Relaxed structures: Ge/Si0.40625Ge0.59375 on Si0.3125Ge0.6875(001)

Each layer is strained to the substrate's lattice, and an alloy is one quasirandom cell.

Bulk Si0.40625Ge0.59375, strained in its (001) plane (19 Ge and 13 Si atoms), relaxed in r2SCAN+rVV10:
32
Lattice="7.8941 0 0 0 7.8941 0 0 0 11.0656" pbc="T T T"
Si 3.95 3.944 0.634
Si 0.025 0 0.705
Si 3.922 0.004 0.659
Ge 7.889 3.948 0.68
Ge 5.91 0.026 2.042
Ge 2.01 3.956 2.042
Si 1.985 7.887 2.02
Ge 5.881 3.92 2.065
Ge 1.981 1.94 3.418
Si 5.912 1.968 3.446
Ge 2.008 5.957 3.441
Ge 5.889 5.925 3.47
Ge 3.97 1.96 4.83
Ge 7.871 1.965 4.826
Ge 0.014 5.929 4.85
Si 3.936 5.932 4.852
Ge 3.92 3.968 6.222
Ge 7.89 0.005 6.288
Ge 0.027 3.942 6.258
Ge 3.95 7.87 6.252
Si 1.99 0.024 7.634
Si 1.986 3.922 7.638
Ge 5.909 3.977 7.645
Si 5.904 7.866 7.641
Ge 5.886 1.94 9.009
Si 2.01 1.969 8.981
Ge 2.003 5.924 8.985
Si 5.89 5.954 9.015
Ge 0.035 1.94 10.361
Si 3.916 1.967 10.384
Si 3.966 5.929 10.388
Ge 7.871 5.955 10.368

A superlattice of the two layers (77 Ge and 19 Si atoms), relaxed in r2SCAN:
96
Lattice="7.8941 0 0 0 7.8941 0 0 0 33.7066" pbc="T T T"
Ge 7.89 0.005 0.721
Ge 0.002 3.943 0.712
Ge 3.946 3.968 0.697
Ge 3.951 7.873 0.716
Ge 1.975 0.002 2.14
Ge 1.977 3.945 2.135
Ge 5.917 3.951 2.133
Ge 5.919 7.89 2.147
Ge 1.976 1.975 3.565
Ge 5.918 1.976 3.562
Ge 1.973 5.919 3.562
Ge 5.922 5.918 3.569
Ge 0 1.975 4.987
Ge 3.948 1.974 4.991
Ge 0.001 5.919 4.991
Ge 3.946 5.92 4.991
Ge 0 0.001 6.415
Ge 3.947 0 6.416
Ge 0.001 3.946 6.416
Ge 3.947 3.947 6.417
Ge 1.973 0 7.843
Ge 5.921 0 7.842
Ge 1.973 3.947 7.842
Ge 5.921 3.947 7.842
Ge 1.973 1.974 9.269
Ge 5.921 1.974 9.268
Ge 1.973 5.92 9.268
Ge 5.921 5.92 9.268
Ge 0 1.974 10.696
Ge 3.947 1.975 10.694
Ge 0 5.92 10.695
Ge 3.948 5.918 10.693
Ge 0.001 -0.001 12.12
Ge 3.947 0 12.114
Ge -0.001 3.947 12.124
Ge 3.948 3.947 12.123
Ge 5.917 0 13.539
Ge 1.974 3.948 13.549
Ge 1.977 7.893 13.542
Ge 5.921 3.947 13.555
Ge 1.976 1.969 14.967
Ge 5.919 1.964 14.974
Ge 1.977 5.924 14.974
Ge 5.917 5.93 14.971
Ge 0.004 1.944 16.394
Ge 3.944 1.969 16.406
Ge 3.95 5.925 16.413
Ge 7.892 5.95 16.393
Si 3.928 0.004 17.788
Si 3.951 3.943 17.769
Ge 7.888 3.948 17.782
Si 0.019 7.892 17.797
Si 1.977 7.892 19.12
Ge 5.917 0.02 19.155
Ge 5.887 3.925 19.181
Ge 2.005 3.951 19.155
Ge 1.978 1.936 20.53
Ge 2.005 5.96 20.545
Si 5.916 1.966 20.554
Ge 5.891 5.926 20.588
Ge 3.971 1.959 21.937
Ge 7.87 1.964 21.939
Ge 0.016 5.93 21.964
Si 3.934 5.933 21.96
Ge 3.918 3.969 23.33
Ge 7.89 0.004 23.401
Ge 0.028 3.941 23.37
Ge 3.949 7.869 23.361
Si 1.991 0.025 24.744
Si 1.987 3.921 24.748
Ge 5.907 3.978 24.755
Si 5.903 7.866 24.75
Ge 5.885 1.94 26.117
Si 2.01 1.969 26.087
Ge 2.004 5.924 26.092
Si 5.889 5.955 26.123
Ge 0.036 1.939 27.467
Si 3.914 1.966 27.488
Si 3.966 5.93 27.493
Ge 7.871 5.957 27.474
Si 3.92 0.004 28.827
Si 3.95 3.945 28.798
Ge 7.889 3.948 28.849
Si 0.027 0.001 28.877
Ge 5.907 0.028 30.206
Ge 5.878 3.919 30.23
Ge 2.014 3.959 30.206
Si 1.987 7.885 30.193
Ge 1.985 1.945 31.582
Si 5.909 1.968 31.611
Ge 5.883 5.927 31.629
Ge 2.015 5.953 31.616
Ge 3.969 1.963 33.004
Ge 7.872 1.97 32.983
Ge 0.005 5.925 33.007
Si 3.946 5.931 33.029
